Relaxed surfaces of HfRu6P4 (P-6m2)

Miller indices refer to the conventional cell with roughly a = 6.9 Å, c = 3.7 Å. A slab's termination, or an adsorbate's site, needn't be the most stable one. Unless it was free, the lattice is the bulk crystal's, which may come from another functional.

A (20-21) slab (5 Hf, 20 P and 30 Ru atoms), relaxed in r2SCAN with the first 16 atoms held:
55
Lattice="6.8474 0 0 3.4237 9.4634 0 0 0 25.5991" pbc="T T F"
P 1.935 2.137 10.866
P 4.912 2.137 10.866
P 3.424 6.626 11.167
P 6.847 8.225 12.121
Ru 6.847 5.76 12.245
Ru 2.003 0.712 12.637
Ru 4.845 0.712 12.637
Ru 3.424 3.126 12.579
Hf 6.847 2.874 12.892
Ru 4.788 7.48 13.048
Ru 8.907 7.48 13.048
P 1.935 5.011 13.176
P 4.912 5.011 13.176
P 6.847 0.037 13.478
P 3.424 1.635 14.432
Ru 6.847 8.633 14.556
P 6.847 2.447 7.605
Ru 6.847 0.054 7.706
Ru 5.481 4.414 8.027
Ru 8.213 4.414 8.027
Ru 6.847 6.906 8.019
P 5.382 8.692 8.433
P 8.313 8.692 8.433
Hf 3.424 6.469 8.51
Ru 2.045 1.667 8.603
Ru 4.802 1.667 8.603
P 3.424 3.692 8.655
P 6.847 5.38 9.714
Ru 6.847 2.956 9.952
Ru 3.424 0.189 10.295
Ru 5.424 7.324 10.325
Ru 8.271 7.324 10.325
Hf 6.847 0.025 10.444
Ru 2.061 4.609 10.683
Ru 4.787 4.609 10.683
Ru 1.993 3.599 14.941
Ru 4.854 3.599 14.941
Ru 3.424 6.026 14.955
Hf 6.847 5.725 15.241
Ru 1.373 0.877 15.356
Ru 5.474 0.877 15.356
P 4.871 7.933 15.496
P 8.823 7.933 15.496
P 6.847 2.893 15.829
Ru 3.424 2.093 16.836
P 3.424 4.606 16.866
Hf 6.847 8.743 17.225
Ru 4.847 6.58 17.277
Ru 8.847 6.58 17.277
Ru 3.424 9.019 17.307
Ru 5.493 3.788 17.542
Ru 8.202 3.788 17.542
P 1.455 1.378 17.719
P 5.392 1.378 17.719
P 6.847 5.732 17.99

A (10-11) slab (4 Hf, 16 P and 24 Ru atoms), relaxed in r2SCAN with the first 18 atoms held:
44
Lattice="6.8474 0 0 3.4237 6.983 0 0 0 27.1812" pbc="T T F"
P 1.935 1.922 11.263
P 4.912 1.922 11.263
P 6.847 5.304 11.331
Ru 4.788 4.295 11.959
Ru 8.907 4.295 11.959
Ru 5.426 6.975 12.463
Ru 8.268 6.975 12.463
P 3.424 6.059 13.033
Ru 3.424 2.288 13.206
Hf 6.847 1.947 13.418
Ru 6.847 4.885 13.763
P 1.935 3.87 14.394
P 4.912 3.87 14.394
P 3.424 0.269 14.462
Ru 4.788 6.242 15.09
Ru 8.907 6.242 15.09
Ru 2.003 1.939 15.595
Ru 4.845 1.939 15.595
Ru 6.847 1.036 7.657
P 1.89 0.034 8.245
P 4.958 0.034 8.245
P 6.847 3.252 8.29
Ru 2.035 2.279 8.998
Ru 4.812 2.279 8.998
Ru 5.464 5.007 9.288
Ru 8.23 5.007 9.288
P 3.424 4.121 9.772
Ru 3.424 0.273 10.095
Hf 3.424 6.929 10.294
Ru 6.847 2.97 10.689
P 6.847 1.062 16.186
Ru 3.424 4.194 16.296
Hf 6.847 3.861 16.545
Ru 6.847 6.861 16.918
P 4.853 5.851 17.46
P 8.842 5.851 17.46
P 3.424 2.222 17.697
Ru 1.349 1.271 18.206
Ru 5.498 1.271 18.206
Ru 1.956 3.941 18.662
Ru 4.891 3.941 18.662
Ru 3.424 6.174 19.221
P 6.847 2.953 19.276
Hf 6.847 5.78 19.272

A (11-21) slab (5 Hf, 20 P and 30 Ru atoms), relaxed in r2SCAN with the first 22 atoms held:
55
Lattice="7.7772 0 0 -1.2659 7.6735 0 0 0 26.7586" pbc="T T F"
Ru 4.763 1.341 11.222
P 6.948 2.476 11.477
Ru 1.371 7.208 11.477
Ru -0.065 4.816 11.732
Ru 2.623 4.878 12.518
P 4.326 3.372 12.567
Hf 1.748 2.061 12.731
Ru 5.31 5.637 12.731
P 3.497 7.176 12.731
Ru 6.888 0.739 12.944
P -0.392 6.977 12.895
Ru 6.511 3.401 13.731
Ru 4.386 1.595 13.986
P 0.919 4.536 13.986
Ru 1.683 6.877 14.241
Ru 4.371 6.938 15.027
P 6.075 5.432 15.076
Ru 0.548 0.024 15.24
P 6.511 1.563 15.24
Hf 3.497 4.121 15.24
P 2.623 1.364 15.404
Ru 0.859 2.8 15.453
Ru 6.979 0.625 7.569
P -0.339 6.916 7.6
P 0.052 2.871 7.779
Ru 1.884 1.422 7.917
P 3.794 2.822 7.96
Ru 2.077 4.263 8.004
Hf 4.658 5.541 8.076
Ru 1.896 6.841 8.675
P 5.168 0.368 8.89
Ru -0.41 5.068 8.88
Ru 5.853 2.722 9.045
Ru 0.856 2.826 10.01
P 2.607 1.322 10.087
P 1.735 5.119 10.197
Hf 6.504 7.664 10.16
Ru 3.554 3.607 10.253
P 5.661 4.846 10.432
Ru 3.903 6.35 10.478
Ru 0.486 5.463 16.224
Ru 6.098 3.664 16.473
P 2.658 6.596 16.458
Ru 4.696 1.307 16.692
Ru 7.345 1.344 17.554
Ru 2.307 2.133 17.636
Hf 5.255 6.23 17.649
P 0.041 7.542 17.702
P 0.427 3.603 17.815
P 4.292 3.459 17.918
Ru 2.545 4.883 17.928
Ru 2.335 7.423 18.542
P 5.53 0.981 18.948
Ru -0.011 5.59 18.854
Ru 6.182 3.304 19.117

A (21-31) slab (6 Hf, 24 P and 36 Ru atoms), relaxed in r2SCAN with the first 25 atoms held:
66
Lattice="7.7772 0 0 0.4825 10.0521 0 0 0 26.5085" pbc="T T F"
P 7.385 7.423 11.171
Ru 2.623 5.296 11.331
Ru 5.31 6.085 11.347
Ru 3.12 9.914 11.656
P 4.326 3.851 11.754
Hf 1.748 2.622 12.24
Ru 1.683 7.662 12.5
Ru 6.888 1.395 12.776
P 0.919 5.332 12.837
P 4.763 0.145 12.879
Ru 6.511 4.169 12.873
P 1.357 10.045 13.087
Ru 4.371 7.918 13.246
Ru 7.059 8.707 13.263
Ru 4.386 2.484 13.571
P 6.075 6.472 13.67
Hf 3.497 5.243 14.155
Ru 2.949 0.232 14.415
Ru 0.859 4.017 14.691
P 6.511 2.766 14.794
Ru 0.482 6.791 14.789
P 2.667 7.954 14.752
P 2.623 2.614 15.002
Ru 5.637 0.487 15.161
Ru 0.548 1.276 15.178
Ru 7.143 0.339 7.914
Ru 7.518 5.211 7.972
P 1.352 8.76 8.038
Hf 6.449 7.498 8.666
Ru 5.928 2.479 8.921
P 5.127 0.144 8.951
P 1.748 4.838 9.046
Ru 3.828 6.182 8.99
Ru 3.435 9.054 9.046
P 5.607 4.801 9.096
Ru 0.791 2.591 9.327
Ru 3.471 3.403 9.6
Ru 1.304 7.172 9.649
P 2.543 1.221 9.79
Hf 0.486 9.979 10.39
Ru 7.726 4.925 10.627
P 6.974 2.694 10.934
P 3.486 7.58 10.872
Ru 5.593 8.849 10.88
Ru 4.739 1.521 10.999
Ru 6.109 5.112 15.497
P 7.853 9.056 15.597
Hf 5.247 7.8 16.145
Ru 4.748 2.859 16.276
P 3.903 0.492 16.615
Ru 2.543 6.678 16.597
Ru 2.181 9.484 16.748
P 0.479 5.414 16.761
Ru 2.362 3.93 16.934
P 4.317 5.222 16.986
Ru 7.425 3.131 17.077
P 1.383 1.735 17.542
Ru 7.931 7.762 17.509
Hf 6.472 0.558 17.682
Ru 6.38 5.436 18.152
Ru 3.647 1.86 18.403
Ru 4.44 9.252 18.433
P 5.612 3.173 18.514
P 2.318 8.022 18.525
Ru 4.089 6.634 18.823
P 6.097 7.756 18.854

A (11-22) slab (7 Hf, 28 P and 42 Ru atoms), relaxed in r2SCAN:
77
Lattice="7.7772 0 0 0 11.86 0 0 0 26.6391" pbc="T T F"
P 0.995 10.574 7.603
Ru 0.835 0.967 7.697
Ru 4.115 8.814 8.101
P 2.816 1.849 8.519
Ru 6.868 9.564 8.452
P 6.964 2.184 8.588
Ru 2.947 11.374 8.665
Hf 3.089 6.223 8.771
Ru 1.743 9.005 9.09
P 5.575 4.937 9.205
Ru 5.081 1.21 9.333
Ru 5.637 7.157 9.282
P 5.142 10.751 9.271
Ru 1.087 3.062 9.554
Ru 3.804 3.666 9.873
P 7.755 7.909 9.976
Ru 7.76 5.539 10.098
Hf 7.661 11.757 10.083
P 3.927 8.255 10.248
Ru 6.435 3.244 10.72
Ru 2.67 1.191 10.813
P 2.555 10.757 10.816
P 2.129 4.804 10.946
Ru 2.126 7.094 11.043
Ru 6.03 9.206 11.063
P 4.752 2.003 11.632
P 0.867 2.25 11.731
Ru 0.883 9.56 11.717
Ru 4.809 11.518 11.654
Hf 4.723 5.781 11.76
Ru 3.57 9.161 12.341
P 7.349 4.832 12.351
Ru 7.391 7.12 12.354
Ru 2.97 3.233 12.646
P 6.945 10.789 12.646
Ru 6.894 1.204 12.669
Ru 5.637 3.644 13.32
Ru 1.748 5.549 13.32
P 1.748 7.927 13.32
P 5.637 8.17 13.32
Hf 1.748 11.801 13.32
Ru 4.381 1.204 13.97
Ru 0.527 3.233 13.993
P 4.329 10.789 13.993
P 3.925 4.832 14.288
Ru 3.883 7.12 14.285
Ru 7.704 9.161 14.298
P 2.63 2.25 14.908
Hf 6.551 5.781 14.879
Ru 2.614 9.56 14.922
P 6.522 2.003 15.007
Ru 6.465 11.518 14.985
Ru 1.371 7.094 15.596
Ru 5.244 9.206 15.576
P 1.368 4.804 15.693
Ru 0.826 1.191 15.826
P 0.942 10.757 15.823
Ru 4.839 3.244 15.919
P 7.347 8.255 16.391
Ru 3.514 5.539 16.541
Hf 3.613 11.757 16.556
P 3.519 7.909 16.663
Ru 7.47 3.666 16.766
Ru 2.41 3.062 17.085
Ru 6.193 1.21 17.306
P 5.699 4.937 17.434
Ru 5.637 7.157 17.357
P 6.132 10.751 17.368
Ru 1.753 9.005 17.549
Hf 0.408 6.223 17.868
Ru 0.55 11.374 17.974
P 0.681 1.849 18.12
P 4.31 2.184 18.052
Ru 4.406 9.564 18.187
Ru 7.159 8.814 18.538
Ru 2.662 0.967 18.942
P 2.502 10.574 19.036
